Relaxed structures from a DFT study of gaseous BCl(OtBu); name: (tert-butoxo)chloroboron

They can include metastable forms and fragments. An ion may have rearranged or come apart. Learned potentials proposed many of the starting structures.

The neutral form of BCl(OtBu) (1 B, 4 C, 1 Cl, 9 H and 1 O atoms, doublet), relaxed in ωB97X-D3(BJ):
16
pbc="F F F"
B 1.157 -0.713 1.923
Cl 1.327 -0.919 3.659
C -1.463 0.75 -0.165
C -0.109 0.058 -0.05
C 1.015 0.945 -0.579
C -0.121 -1.307 -0.732
O 0.09 -0.14 1.385
H -1.704 0.942 -1.221
H -1.452 1.708 0.374
H -2.254 0.118 0.267
H 0.858 1.157 -1.648
H 1.99 0.446 -0.462
H 1.04 1.9 -0.034
H -0.326 -1.191 -1.807
H 0.853 -1.807 -0.615
H -0.901 -1.948 -0.295

The cation of BCl(OtBu) (1 B, 4 C, 1 Cl, 9 H and 1 O atoms, charge +1, singlet), relaxed in ωB97X-D3(BJ):
16
pbc="F F F"
B -0.158 -0.121 2.585
Cl -0.27 -0.202 4.224
C -1.257 0.723 -0.619
C 0.016 0.011 -0.226
C 1.282 0.798 -0.471
C 0.083 -1.44 -0.639
O -0.075 -0.06 1.371
H -1.263 0.81 -1.716
H -1.3 1.738 -0.199
H -2.148 0.154 -0.319
H 1.41 0.888 -1.561
H 2.164 0.281 -0.067
H 1.215 1.812 -0.052
H 0.148 -1.468 -1.738
H 0.976 -1.936 -0.233
H -0.822 -1.988 -0.34

The anion of BCl(OtBu) (1 B, 4 C, 1 Cl, 9 H and 1 O atoms, charge -1, singlet), relaxed in ωB97X-D3(BJ):
16
pbc="F F F"
B 0.852 -2.718 1.116
Cl -0.535 3.169 -1.086
C 0.856 -0.18 -1.155
C 0.031 -0.363 0.109
C -1.457 -0.214 -0.162
C 0.495 0.561 1.225
O 0.239 -1.759 0.568
H 0.539 -0.895 -1.93
H 1.926 -0.331 -0.945
H 0.69 0.851 -1.512
H -1.781 -0.925 -0.938
H -2.038 -0.395 0.755
H -1.63 0.818 -0.512
H 0.326 1.597 0.887
H 1.566 0.41 1.433
H -0.079 0.375 2.146

The neutral form of B(OtBu) (1 B, 4 C, 9 H and 1 O atoms, singlet), relaxed in ωB97X-D3(BJ):
15
pbc="F F F"
B -1.099 1.899 1.682
C -1.268 -0.114 -0.696
C -0.008 0.081 0.143
C 1.103 0.764 -0.648
C 0.463 -1.227 0.768
O -0.335 0.965 1.255
H -2.076 -0.546 -0.087
H -1.613 0.846 -1.109
H -1.054 -0.798 -1.531
H 0.753 1.725 -1.054
H 1.414 0.121 -1.485
H 1.975 0.95 -0.004
H 0.746 -1.938 -0.023
H -0.338 -1.676 1.374
H 1.337 -1.053 1.413

The cation of B(OtBu) (1 B, 4 C, 9 H and 1 O atoms, charge +1, doublet), relaxed in ωB97X-D3(BJ):
15
pbc="F F F"
B -1.381 2.089 2.136
C -1.08 -0.222 -1.032
C 0.103 -0.155 -0.158
C 1.209 0.751 -0.508
C 0.323 -1.211 0.843
O -0.878 1.321 1.351
H -1.956 -0.647 -0.526
H -1.309 0.737 -1.513
H -0.789 -0.933 -1.834
H 0.863 1.678 -0.984
H 1.792 0.191 -1.27
H 1.881 0.95 0.336
H 0.822 -2.026 0.276
H -0.613 -1.618 1.246
H 1.013 -0.902 1.639
